Relaxed surfaces of Hf3Pd3Al2 (C2/m)

Miller indices refer to the conventional cell with roughly a = 10.5 Å, b = 4.3 Å, c = 12.6 Å, beta = 96.0°. A slab's termination, or an adsorbate's site, needn't be the most stable one. Unless it was free, the lattice is the bulk crystal's, which may come from another functional.

A (001) slab with H added as an adsorbate (12 Al, 1 H, 18 Hf and 18 Pd atoms), relaxed in r2SCAN with the first 24 atoms held:
49
Lattice="-6.4088 5.0602 0 -6.4088 -5.0602 0 0 0 26.6409" pbc="T T F"
Pd -8.545 -0.57 6.34
Pd -4.273 -0.57 6.34
Pd -6.409 4.49 6.34
Al -6.409 -1.869 6.674
Al -8.545 3.191 6.674
Al -4.273 3.191 6.674
Hf -10.681 1.025 7.216
Hf -6.409 1.025 7.216
Hf -2.136 1.025 7.216
Pd -6.409 -3.463 8.65
Pd -8.545 1.597 8.65
Pd -4.273 1.597 8.65
Hf -8.545 -1.183 8.835
Hf -4.273 -1.183 8.835
Hf -6.409 3.877 8.835
Hf -10.681 0.809 10.532
Hf -6.409 0.809 10.532
Hf -2.136 0.809 10.532
Al -6.409 -2.109 10.713
Al -8.545 2.951 10.713
Al -4.273 2.951 10.713
Pd -8.545 -1.213 11.569
Pd -4.273 -1.213 11.569
Pd -6.409 3.847 11.569
Pd -6.473 -3.868 12.563
Pd -8.496 1.205 12.559
Pd -4.238 1.239 12.575
Al -4.291 -3.028 13.287
Al -6.394 2.131 13.444
Al -8.512 -2.911 13.515
Hf -10.626 -0.827 13.623
Hf -6.424 -0.777 13.604
Hf -2.154 -0.797 13.575
Pd -4.312 -1.552 15.233
Hf -6.346 -3.901 15.324
Hf -8.642 1.329 15.317
Hf -4.227 1.262 15.298
Pd -6.534 3.502 15.481
Pd -8.361 -1.46 15.576
Hf -10.604 -1.006 16.903
Hf -6.168 -0.625 16.966
Hf -2.566 -0.962 17.103
Al -8.253 -3.14 17.418
Al -4.502 -3.149 17.435
Pd -6.494 -4.952 17.788
Pd -8.592 0.781 17.781
Al -6.606 2.357 17.754
Pd -4.27 1.406 17.898
H -4.445 -1.483 18.206

A (001) slab with H added as an adsorbate (12 Al, 1 H, 18 Hf and 18 Pd atoms), relaxed in r2SCAN with the first 24 atoms held:
49
Lattice="-6.4088 5.0602 0 -6.4088 -5.0602 0 0 0 26.6409" pbc="T T F"
Pd -8.545 -0.57 6.34
Pd -4.273 -0.57 6.34
Pd -6.409 4.49 6.34
Al -6.409 -1.869 6.674
Al -8.545 3.191 6.674
Al -4.273 3.191 6.674
Hf -10.681 1.025 7.216
Hf -6.409 1.025 7.216
Hf -2.136 1.025 7.216
Pd -6.409 -3.463 8.65
Pd -8.545 1.597 8.65
Pd -4.273 1.597 8.65
Hf -8.545 -1.183 8.835
Hf -4.273 -1.183 8.835
Hf -6.409 3.877 8.835
Hf -10.681 0.809 10.532
Hf -6.409 0.809 10.532
Hf -2.136 0.809 10.532
Al -6.409 -2.109 10.713
Al -8.545 2.951 10.713
Al -4.273 2.951 10.713
Pd -8.545 -1.213 11.569
Pd -4.273 -1.213 11.569
Pd -6.409 3.847 11.569
Pd -6.459 -3.872 12.558
Pd -8.511 1.207 12.561
Pd -4.243 1.236 12.587
Al -4.296 -3.022 13.325
Al -6.401 2.145 13.418
Al -8.51 -2.915 13.474
Hf -10.619 -0.827 13.629
Hf -6.392 -0.762 13.621
Hf -2.204 -0.801 13.594
Hf -6.417 -3.941 15.315
Pd -4.33 -1.563 15.289
Hf -8.58 1.337 15.313
Hf -4.227 1.335 15.312
Pd -8.388 -1.461 15.517
Pd -6.466 3.507 15.464
Hf -6.208 -0.537 16.939
Hf -10.536 -0.998 16.986
Hf -2.518 -0.926 17.079
Al -4.534 -3.153 17.371
Al -8.255 -3.085 17.425
Pd -6.478 -4.93 17.788
Pd -8.595 0.983 17.812
Al -6.51 2.432 17.785
Pd -4.246 1.282 17.929
H -4.372 -0.585 18.251

A (001) slab with H added as an adsorbate (12 Al, 1 H, 18 Hf and 18 Pd atoms), relaxed in r2SCAN with the first 24 atoms held:
49
Lattice="-6.4088 5.0602 0 -6.4088 -5.0602 0 0 0 26.6409" pbc="T T F"
Pd -8.545 -0.57 6.34
Pd -4.273 -0.57 6.34
Pd -6.409 4.49 6.34
Al -6.409 -1.869 6.674
Al -8.545 3.191 6.674
Al -4.273 3.191 6.674
Hf -10.681 1.025 7.216
Hf -6.409 1.025 7.216
Hf -2.136 1.025 7.216
Pd -6.409 -3.463 8.65
Pd -8.545 1.597 8.65
Pd -4.273 1.597 8.65
Hf -8.545 -1.183 8.835
Hf -4.273 -1.183 8.835
Hf -6.409 3.877 8.835
Hf -10.681 0.809 10.532
Hf -6.409 0.809 10.532
Hf -2.136 0.809 10.532
Al -6.409 -2.109 10.713
Al -8.545 2.951 10.713
Al -4.273 2.951 10.713
Pd -8.545 -1.213 11.569
Pd -4.273 -1.213 11.569
Pd -6.409 3.847 11.569
Pd -6.409 -3.862 12.544
Pd -8.56 1.221 12.574
Pd -4.257 1.221 12.574
Al -8.514 -2.962 13.43
Al -4.304 -2.962 13.43
Al -6.409 2.113 13.392
Hf -10.593 -0.823 13.598
Hf -6.409 -0.771 13.635
Hf -2.225 -0.823 13.598
Hf -6.409 -4.038 15.237
Hf -8.592 1.369 15.312
Hf -4.226 1.369 15.312
Pd -6.409 3.458 15.435
Pd -8.384 -1.487 15.454
Pd -4.434 -1.487 15.454
Hf -10.432 -0.84 16.94
Hf -2.385 -0.84 16.94
Hf -6.409 -0.327 16.975
Al -7.945 -2.907 17.522
Al -4.872 -2.907 17.522
Pd -6.409 -4.986 17.775
Al -6.409 2.515 17.843
Pd -8.782 1.508 17.861
Pd -4.036 1.508 17.861
H -6.409 -1.829 18.292

A (001) slab with N added as an adsorbate (12 Al, 18 Hf, 1 N and 18 Pd atoms), relaxed in r2SCAN with the first 24 atoms held:
49
Lattice="-6.4088 5.0602 0 -6.4088 -5.0602 0 0 0 26.6409" pbc="T T F"
Pd -8.545 -0.57 6.34
Pd -4.273 -0.57 6.34
Pd -6.409 4.49 6.34
Al -6.409 -1.869 6.674
Al -8.545 3.191 6.674
Al -4.273 3.191 6.674
Hf -10.681 1.025 7.216
Hf -6.409 1.025 7.216
Hf -2.136 1.025 7.216
Pd -6.409 -3.463 8.65
Pd -8.545 1.597 8.65
Pd -4.273 1.597 8.65
Hf -8.545 -1.183 8.835
Hf -4.273 -1.183 8.835
Hf -6.409 3.877 8.835
Hf -10.681 0.809 10.532
Hf -6.409 0.809 10.532
Hf -2.136 0.809 10.532
Al -6.409 -2.109 10.713
Al -8.545 2.951 10.713
Al -4.273 2.951 10.713
Pd -8.545 -1.213 11.569
Pd -4.273 -1.213 11.569
Pd -6.409 3.847 11.569
Pd -6.367 -3.878 12.598
Pd -8.545 1.219 12.609
Pd -4.314 1.182 12.598
Al -8.545 -3.006 13.286
Al -4.286 -2.896 13.428
Al -6.395 2.164 13.428
Hf -10.587 -0.77 13.627
Hf -6.503 -0.77 13.627
Hf -2.136 -0.826 13.613
Hf -8.545 1.341 15.288
Hf -6.296 -3.769 15.367
Pd -8.545 -1.924 15.404
Pd -4.327 -1.432 15.45
Hf -4.386 1.291 15.367
Pd -6.355 3.628 15.45
Hf -2.136 -1.001 17.021
Hf -10.342 -0.684 16.989
Hf -6.748 -0.684 16.989
Al -4.521 -2.767 17.625
Al -6.16 2.293 17.625
Al -8.545 -3.199 17.743
Pd -6.342 -4.646 17.821
N -8.545 -1.345 17.785
Pd -4.339 0.414 17.821
Pd -8.545 1.501 17.913

A (001) slab with N added as an adsorbate (12 Al, 18 Hf, 1 N and 18 Pd atoms), relaxed in r2SCAN with the first 24 atoms held:
49
Lattice="-6.4088 5.0602 0 -6.4088 -5.0602 0 0 0 26.6409" pbc="T T F"
Pd -8.545 -0.57 6.34
Pd -4.273 -0.57 6.34
Pd -6.409 4.49 6.34
Al -6.409 -1.869 6.674
Al -8.545 3.191 6.674
Al -4.273 3.191 6.674
Hf -10.681 1.025 7.216
Hf -6.409 1.025 7.216
Hf -2.136 1.025 7.216
Pd -6.409 -3.463 8.65
Pd -8.545 1.597 8.65
Pd -4.273 1.597 8.65
Hf -8.545 -1.183 8.835
Hf -4.273 -1.183 8.835
Hf -6.409 3.877 8.835
Hf -10.681 0.809 10.532
Hf -6.409 0.809 10.532
Hf -2.136 0.809 10.532
Al -6.409 -2.109 10.713
Al -8.545 2.951 10.713
Al -4.273 2.951 10.713
Pd -8.545 -1.213 11.569
Pd -4.273 -1.213 11.569
Pd -6.409 3.847 11.569
Pd -6.409 -3.865 12.563
Pd -8.546 1.219 12.574
Pd -4.271 1.219 12.574
Al -8.522 -2.96 13.401
Al -4.295 -2.96 13.401
Al -6.409 2.11 13.456
Hf -10.675 -0.811 13.573
Hf -6.409 -0.781 13.569
Hf -2.142 -0.811 13.573
Hf -8.623 1.289 15.333
Hf -4.194 1.289 15.333
Hf -6.409 -3.854 15.361
Pd -8.473 -1.483 15.378
Pd -4.345 -1.483 15.378
Pd -6.409 3.544 15.454
Hf -10.485 -0.977 16.953
Hf -2.333 -0.977 16.953
Hf -6.409 -0.729 16.999
Al -8.255 -3.079 17.458
Al -4.563 -3.079 17.458
N -6.409 -2.664 17.678
Al -6.409 2.369 17.748
Pd -8.637 1.154 17.877
Pd -4.181 1.154 17.877
Pd -6.409 5.004 17.892

A (001) slab (12 Al, 18 Hf and 18 Pd atoms), relaxed in r2SCAN with the first 24 atoms held:
48
Lattice="-6.4088 5.0602 0 -6.4088 -5.0602 0 0 0 26.6409" pbc="T T F"
Pd -8.545 -0.57 6.34
Pd -4.273 -0.57 6.34
Pd -6.409 4.49 6.34
Al -6.409 -1.869 6.674
Al -8.545 3.191 6.674
Al -4.273 3.191 6.674
Hf -10.681 1.025 7.216
Hf -6.409 1.025 7.216
Hf -2.136 1.025 7.216
Pd -6.409 -3.463 8.65
Pd -8.545 1.597 8.65
Pd -4.273 1.597 8.65
Hf -8.545 -1.183 8.835
Hf -4.273 -1.183 8.835
Hf -6.409 3.877 8.835
Hf -10.681 0.809 10.532
Hf -6.409 0.809 10.532
Hf -2.136 0.809 10.532
Al -6.409 -2.109 10.713
Al -8.545 2.951 10.713
Al -4.273 2.951 10.713
Pd -8.545 -1.213 11.569
Pd -4.273 -1.213 11.569
Pd -6.409 3.847 11.569
Pd -6.385 -3.857 12.582
Pd -8.545 1.222 12.581
Pd -4.297 1.203 12.582
Al -8.545 -2.998 13.377
Al -4.275 -2.919 13.436
Al -6.406 2.142 13.436
Hf -10.633 -0.794 13.596
Hf -6.457 -0.794 13.596
Hf -2.136 -0.834 13.638
Hf -6.359 -3.844 15.328
Hf -8.545 1.232 15.293
Hf -4.322 1.216 15.328
Pd -8.545 -1.688 15.437
Pd -4.327 -1.538 15.499
Pd -6.354 3.522 15.499
Hf -10.519 -0.794 16.856
Hf -6.571 -0.794 16.856
Hf -2.136 -1.189 17.011
Al -8.545 -3.318 17.368
Al -4.5 -2.981 17.609
Al -6.181 2.079 17.609
Pd -6.403 -4.695 17.788
Pd -4.278 0.365 17.788
Pd -8.545 1.176 17.873

A (001) slab with N added as an adsorbate (12 Al, 18 Hf, 1 N and 18 Pd atoms), relaxed in r2SCAN with the first 24 atoms held:
49
Lattice="-6.4088 5.0602 0 -6.4088 -5.0602 0 0 0 26.6409" pbc="T T F"
Pd -8.545 -0.57 6.34
Pd -4.273 -0.57 6.34
Pd -6.409 4.49 6.34
Al -6.409 -1.869 6.674
Al -8.545 3.191 6.674
Al -4.273 3.191 6.674
Hf -10.681 1.025 7.216
Hf -6.409 1.025 7.216
Hf -2.136 1.025 7.216
Pd -6.409 -3.463 8.65
Pd -8.545 1.597 8.65
Pd -4.273 1.597 8.65
Hf -8.545 -1.183 8.835
Hf -4.273 -1.183 8.835
Hf -6.409 3.877 8.835
Hf -10.681 0.809 10.532
Hf -6.409 0.809 10.532
Hf -2.136 0.809 10.532
Al -6.409 -2.109 10.713
Al -8.545 2.951 10.713
Al -4.273 2.951 10.713
Pd -8.545 -1.213 11.569
Pd -4.273 -1.213 11.569
Pd -6.409 3.847 11.569
Pd -6.359 -3.876 12.553
Pd -8.552 1.228 12.598
Pd -4.262 1.213 12.573
Al -8.492 -2.998 13.354
Al -6.384 2.137 13.415
Al -4.305 -2.931 13.479
Hf -10.563 -0.807 13.61
Hf -6.403 -0.759 13.63
Hf -2.214 -0.822 13.613
Hf -6.439 -4.013 15.285
Pd -8.451 -1.563 15.316
Hf -4.173 1.348 15.334
Hf -8.571 1.371 15.294
Pd -4.482 -1.454 15.516
Pd -6.29 3.476 15.463
Hf -2.284 -0.925 16.926
Hf -6.586 -0.412 17.049
Hf -10.21 -0.928 17.186
Al -4.592 -3.103 17.38
Al -8.187 -3.141 17.612
Pd -6.336 -4.932 17.785
N -8.265 -1.292 17.829
Al -6.266 2.512 17.839
Pd -4.187 1.039 17.853
Pd -8.585 1.555 17.91

A (001) slab (12 Al, 18 Hf and 18 Pd atoms), relaxed in r2SCAN with the first 24 atoms held:
48
Lattice="-6.4088 5.0602 0 -6.4088 -5.0602 0 0 0 26.6409" pbc="T T F"
Pd -8.545 -0.57 6.34
Pd -4.273 -0.57 6.34
Pd -6.409 4.49 6.34
Al -6.409 -1.869 6.674
Al -8.545 3.191 6.674
Al -4.273 3.191 6.674
Hf -10.681 1.025 7.216
Hf -6.409 1.025 7.216
Hf -2.136 1.025 7.216
Pd -6.409 -3.463 8.65
Pd -8.545 1.597 8.65
Pd -4.273 1.597 8.65
Hf -8.545 -1.183 8.835
Hf -4.273 -1.183 8.835
Hf -6.409 3.877 8.835
Hf -10.681 0.809 10.532
Hf -6.409 0.809 10.532
Hf -2.136 0.809 10.532
Al -6.409 -2.109 10.713
Al -8.545 2.951 10.713
Al -4.273 2.951 10.713
Pd -8.545 -1.213 11.569
Pd -4.273 -1.213 11.569
Pd -6.409 3.847 11.569
Pd -6.411 -3.868 12.557
Pd -8.551 1.225 12.578
Pd -4.264 1.224 12.577
Al -8.511 -2.962 13.422
Al -4.306 -2.965 13.418
Al -6.407 2.134 13.425
Hf -10.611 -0.828 13.604
Hf -6.409 -0.772 13.608
Hf -2.206 -0.826 13.602
Hf -6.409 -4 15.285
Hf -8.606 1.308 15.315
Hf -4.208 1.306 15.313
Pd -8.416 -1.52 15.444
Pd -4.399 -1.524 15.44
Pd -6.411 3.449 15.497
Hf -6.402 -0.476 16.868
Hf -10.472 -0.979 16.959
Hf -2.349 -0.966 16.952
Al -8.213 -3.124 17.392
Al -4.594 -3.132 17.391
Pd -6.41 -4.972 17.793
Pd -8.62 1.195 17.861
Pd -4.191 1.232 17.869
Al -6.415 2.418 17.872
